Relaxed crystal structures

Ga28Al3SbO48 (P1), relaxed in r2SCANh:
{"group": "P1", "cell": {"a": 8.393, "b": 9.503, "c": 12.626, "alpha": 67.83, "beta": 90.93, "gamma": 114.3}, "sites": [["Ga", "1a", 0.7241, 0.7118, 0.3033], ["Ga", "1a", 0.7848, 0.2929, 0.1973], ["Ga", "1a", 0.6563, 0.2962, 0.4463], ["Ga", "1a", 0.8581, 0.7061, 0.0588], ["Ga", "1a", 0.7316, 0.9591, 0.437], ["Ga", "1a", 0.7773, 0.0455, 0.0694], ["Ga", "1a", 0.6472, 0.536, 0.5772], ["Ga", "1a", 0.8525, 0.4595, 0.9338], ["Ga", "1a", 0.1087, 0.9688, 0.1739], ["Ga", "1a", 0.4165, 0.0504, 0.3188], ["Ga", "1a", 0.5287, 0.5456, 0.8239], ["Ga", "1a", 0.984, 0.4497, 0.6907], ["Ga", "1a", 0.6081, 0.2054, 0.8124], ["Ga", "1a", 0.9007, 0.7963, 0.7089], ["Ga", "1a", 0.2321, 0.7155, 0.8066], ["Ga", "1a", 0.2789, 0.2898, 0.7007], ["Ga", "1a", 0.1571, 0.2983, 0.9445], ["Ga", "1a", 0.367, 0.7068, 0.5639], ["Ga", "1a", 0.2382, 0.9578, 0.9346], ["Ga", "1a", 0.2901, 0.0571, 0.578], ["Ga", "1a", 0.1622, 0.541, 0.0731], ["Ga", "1a", 0.3522, 0.4637, 0.4287], ["Ga", "1a", 0.6112, 0.967, 0.683], ["Ga", "1a", 0.9072, 0.0394, 0.8273], ["Ga", "1a", 0.0283, 0.5428, 0.317], ["Ga", "1a", 0.4841, 0.4563, 0.1824], ["Ga", "1a", 0.1108, 0.21, 0.3091], ["Ga", "1a", 0.4047, 0.7989, 0.1894], ["Sb", "1a", 0.0362, 0.7927, 0.4561], ["Al", "1a", 0.4821, 0.211, 0.0553], ["Al", "1a", 0.5334, 0.7908, 0.9487], ["Al", "1a", 0.9824, 0.2114, 0.5559], ["O", "1a", 0.603, 0.4702, 0.4411], ["O", "1a", 0.9058, 0.5272, 0.0664], ["O", "1a", 0.8674, 0.9454, 0.1939], ["O", "1a", 0.6506, 0.0644, 0.3105], ["O", "1a", 0.3168, 0.3883, 0.8125], ["O", "1a", 0.1935, 0.6242, 0.6879], ["O", "1a", 0.5733, 0.8722, 0.5696], ["O", "1a", 0.9449, 0.1337, 0.9413], ["O", "1a", 0.5166, 0.3046, 0.6881], ["O", "1a", 0.9911, 0.6912, 0.8295], ["O", "1a", 0.7411, 0.7651, 0.4424], ["O", "1a", 0.7261, 0.2207, 0.0647], ["O", "1a", 0.9799, 0.7224, 0.3049], ["O", "1a", 0.5346, 0.2816, 0.184], ["O", "1a", 0.7523, 0.1946, 0.5662], ["O", "1a", 0.7651, 0.8066, 0.9362], ["O", "1a", 0.6951, 0.6326, 0.6946], ["O", "1a", 0.8203, 0.3679, 0.818], ["O", "1a", 0.4471, 0.1223, 0.942], ["O", "1a", 0.0803, 0.8829, 0.5923], ["O", "1a", 0.8821, 0.5385, 0.569], ["O", "1a", 0.6112, 0.4349, 0.9473], ["O", "1a", 0.6554, 0.026, 0.8204], ["O", "1a", 0.8597, 0.981, 0.6901], ["O", "1a", 0.1093, 0.4749, 0.9401], ["O", "1a", 0.4007, 0.5244, 0.5677], ["O", "1a", 0.3763, 0.9491, 0.7001], ["O", "1a", 0.1462, 0.0583, 0.8116], ["O", "1a", 0.8157, 0.3798, 0.3153], ["O", "1a", 0.695, 0.6192, 0.1885], ["O", "1a", 0.07, 0.8717, 0.0611], ["O", "1a", 0.4422, 0.1309, 0.4442], ["O", "1a", 0.0226, 0.3102, 0.1847], ["O", "1a", 0.486, 0.6906, 0.314], ["O", "1a", 0.2908, 0.7823, 0.9407], ["O", "1a", 0.2258, 0.227, 0.5647], ["O", "1a", 0.4847, 0.7246, 0.8197], ["O", "1a", 0.0296, 0.2767, 0.6884], ["O", "1a", 0.253, 0.197, 0.0617], ["O", "1a", 0.2933, 0.8113, 0.4313], ["O", "1a", 0.1929, 0.6329, 0.1878], ["O", "1a", 0.3224, 0.3726, 0.3129], ["O", "1a", 0.9506, 0.1145, 0.4438], ["O", "1a", 0.5698, 0.8803, 0.0609], ["O", "1a", 0.4031, 0.5662, 0.0574], ["O", "1a", 0.1089, 0.4353, 0.4444], ["O", "1a", 0.1828, 0.0572, 0.2941], ["O", "1a", 0.3666, 0.9813, 0.1822]]}

InGa28Al3O48 (P1), relaxed in r2SCANh:
{"group": "P1", "cell": {"a": 8.376, "b": 9.49, "c": 12.574, "alpha": 67.83, "beta": 90.97, "gamma": 114.38}, "sites": [["Ga", "1a", 0.7241, 0.7118, 0.3033], ["Ga", "1a", 0.7811, 0.2911, 0.1976], ["Ga", "1a", 0.6536, 0.2971, 0.4462], ["Ga", "1a", 0.8541, 0.7058, 0.058], ["Ga", "1a", 0.7318, 0.9589, 0.4362], ["Ga", "1a", 0.7732, 0.0455, 0.0687], ["Ga", "1a", 0.648, 0.535, 0.5774], ["Ga", "1a", 0.8489, 0.4608, 0.932], ["Ga", "1a", 0.1034, 0.9657, 0.176], ["Ga", "1a", 0.4114, 0.0451, 0.3215], ["Ga", "1a", 0.5249, 0.5456, 0.8236], ["Ga", "1a", 0.9792, 0.4498, 0.6885], ["Ga", "1a", 0.6037, 0.2041, 0.8126], ["Ga", "1a", 0.8987, 0.7971, 0.7015], ["Ga", "1a", 0.2279, 0.7138, 0.8055], ["Ga", "1a", 0.2764, 0.2888, 0.7003], ["Ga", "1a", 0.1527, 0.2968, 0.9457], ["Ga", "1a", 0.3619, 0.7067, 0.5616], ["Ga", "1a", 0.2341, 0.9567, 0.9345], ["Ga", "1a", 0.2807, 0.0529, 0.5733], ["Ga", "1a", 0.1585, 0.5408, 0.0729], ["Ga", "1a", 0.3499, 0.4635, 0.4289], ["Ga", "1a", 0.6055, 0.9659, 0.6814], ["Ga", "1a", 0.9037, 0.0381, 0.8261], ["Ga", "1a", 0.0255, 0.5433, 0.3178], ["Ga", "1a", 0.4804, 0.4556, 0.1817], ["Ga", "1a", 0.1063, 0.2078, 0.3098], ["Ga", "1a", 0.4022, 0.7989, 0.1913], ["In", "1a", 0.0316, 0.7877, 0.4518], ["Al", "1a", 0.4776, 0.2103, 0.0563], ["Al", "1a", 0.5291, 0.7908, 0.9479], ["Al", "1a", 0.9787, 0.2119, 0.556], ["O", "1a", 0.601, 0.4724, 0.4399], ["O", "1a", 0.9027, 0.5274, 0.0653], ["O", "1a", 0.8635, 0.9452, 0.193], ["O", "1a", 0.6481, 0.0619, 0.3099], ["O", "1a", 0.3129, 0.386, 0.8135], ["O", "1a", 0.1895, 0.6232, 0.6867], ["O", "1a", 0.571, 0.8704, 0.5679], ["O", "1a", 0.9411, 0.1326, 0.9407], ["O", "1a", 0.5127, 0.3027, 0.6878], ["O", "1a", 0.988, 0.6932, 0.8243], ["O", "1a", 0.7646, 0.7743, 0.4411], ["O", "1a", 0.7215, 0.2203, 0.0647], ["O", "1a", 0.9762, 0.7226, 0.3052], ["O", "1a", 0.5274, 0.278, 0.1859], ["O", "1a", 0.7476, 0.1944, 0.567], ["O", "1a", 0.7605, 0.806, 0.9356], ["O", "1a", 0.69, 0.6308, 0.6941], ["O", "1a", 0.8163, 0.3665, 0.8178], ["O", "1a", 0.4423, 0.1222, 0.9427], ["O", "1a", 0.0686, 0.8862, 0.5764], ["O", "1a", 0.8772, 0.5372, 0.568], ["O", "1a", 0.6072, 0.4352, 0.9479], ["O", "1a", 0.6496, 0.0244, 0.8195], ["O", "1a", 0.8569, 0.9801, 0.6885], ["O", "1a", 0.1048, 0.4746, 0.9393], ["O", "1a", 0.4017, 0.5262, 0.5664], ["O", "1a", 0.3677, 0.9464, 0.6963], ["O", "1a", 0.1426, 0.0569, 0.8109], ["O", "1a", 0.8129, 0.3806, 0.3145], ["O", "1a", 0.6911, 0.6186, 0.1881], ["O", "1a", 0.0661, 0.8707, 0.0614], ["O", "1a", 0.4404, 0.1326, 0.4421], ["O", "1a", 0.0197, 0.309, 0.184], ["O", "1a", 0.4868, 0.6931, 0.3162], ["O", "1a", 0.2866, 0.7818, 0.9398], ["O", "1a", 0.2222, 0.2252, 0.5642], ["O", "1a", 0.4804, 0.7249, 0.8181], ["O", "1a", 0.0264, 0.276, 0.6881], ["O", "1a", 0.2473, 0.1962, 0.0659], ["O", "1a", 0.29, 0.8117, 0.4298], ["O", "1a", 0.1908, 0.6325, 0.1886], ["O", "1a", 0.3184, 0.3719, 0.3124], ["O", "1a", 0.946, 0.1201, 0.4427], ["O", "1a", 0.5647, 0.8798, 0.061], ["O", "1a", 0.3992, 0.5656, 0.0563], ["O", "1a", 0.1072, 0.4371, 0.4454], ["O", "1a", 0.1625, 0.0384, 0.3078], ["O", "1a", 0.3604, 0.9803, 0.1834]]}

Ga28Al3SbO48 (P1), relaxed in HSE06:
{"group": "P1", "cell": {"a": 8.419, "b": 9.539, "c": 12.68, "alpha": 67.73, "beta": 90.98, "gamma": 114.27}, "sites": [["Ga", "1a", 0.7241, 0.7118, 0.3033], ["Ga", "1a", 0.7848, 0.2931, 0.1974], ["Ga", "1a", 0.6564, 0.2962, 0.4462], ["Ga", "1a", 0.8581, 0.7064, 0.0592], ["Ga", "1a", 0.7319, 0.9594, 0.4373], ["Ga", "1a", 0.7771, 0.0455, 0.069], ["Ga", "1a", 0.6473, 0.5361, 0.5775], ["Ga", "1a", 0.8524, 0.4596, 0.9337], ["Ga", "1a", 0.1088, 0.9689, 0.1738], ["Ga", "1a", 0.4165, 0.0505, 0.3191], ["Ga", "1a", 0.5287, 0.5456, 0.8239], ["Ga", "1a", 0.984, 0.4497, 0.6909], ["Ga", "1a", 0.6082, 0.2056, 0.8129], ["Ga", "1a", 0.9011, 0.7966, 0.7081], ["Ga", "1a", 0.2322, 0.7153, 0.8066], ["Ga", "1a", 0.2789, 0.29, 0.7009], ["Ga", "1a", 0.1571, 0.2982, 0.9445], ["Ga", "1a", 0.3673, 0.707, 0.5641], ["Ga", "1a", 0.2384, 0.958, 0.935], ["Ga", "1a", 0.2892, 0.0565, 0.5776], ["Ga", "1a", 0.1625, 0.5413, 0.0732], ["Ga", "1a", 0.3523, 0.4634, 0.4288], ["Ga", "1a", 0.6113, 0.9671, 0.6829], ["Ga", "1a", 0.9071, 0.0394, 0.8274], ["Ga", "1a", 0.0283, 0.5424, 0.3168], ["Ga", "1a", 0.4843, 0.4566, 0.1826], ["Ga", "1a", 0.111, 0.2101, 0.3094], ["Ga", "1a", 0.4047, 0.7989, 0.1893], ["Sb", "1a", 0.0361, 0.7918, 0.4557], ["Al", "1a", 0.4821, 0.2107, 0.0555], ["Al", "1a", 0.5334, 0.7911, 0.9487], ["Al", "1a", 0.9826, 0.2114, 0.556], ["O", "1a", 0.6032, 0.4703, 0.4415], ["O", "1a", 0.9055, 0.5276, 0.0661], ["O", "1a", 0.8673, 0.9447, 0.1932], ["O", "1a", 0.6509, 0.0654, 0.3111], ["O", "1a", 0.3167, 0.3887, 0.8126], ["O", "1a", 0.1935, 0.624, 0.6878], ["O", "1a", 0.5738, 0.8717, 0.5698], ["O", "1a", 0.9449, 0.1341, 0.9413], ["O", "1a", 0.5166, 0.3052, 0.689], ["O", "1a", 0.9911, 0.6907, 0.8286], ["O", "1a", 0.743, 0.7661, 0.442], ["O", "1a", 0.7261, 0.2206, 0.0652], ["O", "1a", 0.9802, 0.722, 0.3053], ["O", "1a", 0.534, 0.2816, 0.1838], ["O", "1a", 0.7527, 0.194, 0.5658], ["O", "1a", 0.765, 0.8074, 0.9369], ["O", "1a", 0.6949, 0.6329, 0.695], ["O", "1a", 0.8206, 0.3674, 0.8183], ["O", "1a", 0.4472, 0.122, 0.9424], ["O", "1a", 0.0792, 0.884, 0.5907], ["O", "1a", 0.8817, 0.5385, 0.5697], ["O", "1a", 0.6109, 0.434, 0.9471], ["O", "1a", 0.6549, 0.0261, 0.8202], ["O", "1a", 0.86, 0.981, 0.6906], ["O", "1a", 0.1095, 0.4748, 0.9407], ["O", "1a", 0.4011, 0.5248, 0.5675], ["O", "1a", 0.3759, 0.9482, 0.6993], ["O", "1a", 0.1464, 0.0591, 0.8123], ["O", "1a", 0.8155, 0.3804, 0.3152], ["O", "1a", 0.695, 0.6189, 0.1886], ["O", "1a", 0.0701, 0.8714, 0.0613], ["O", "1a", 0.4424, 0.1317, 0.4442], ["O", "1a", 0.0227, 0.3112, 0.1853], ["O", "1a", 0.486, 0.69, 0.3138], ["O", "1a", 0.2908, 0.7828, 0.9403], ["O", "1a", 0.226, 0.2268, 0.5652], ["O", "1a", 0.485, 0.7245, 0.8203], ["O", "1a", 0.0296, 0.2769, 0.6881], ["O", "1a", 0.253, 0.1964, 0.0616], ["O", "1a", 0.294, 0.8122, 0.4317], ["O", "1a", 0.1931, 0.6333, 0.1878], ["O", "1a", 0.3227, 0.3722, 0.3129], ["O", "1a", 0.9508, 0.1146, 0.4438], ["O", "1a", 0.5695, 0.8807, 0.0609], ["O", "1a", 0.4033, 0.5672, 0.0578], ["O", "1a", 0.109, 0.4346, 0.444], ["O", "1a", 0.1813, 0.0561, 0.2948], ["O", "1a", 0.3668, 0.9814, 0.1825]]}
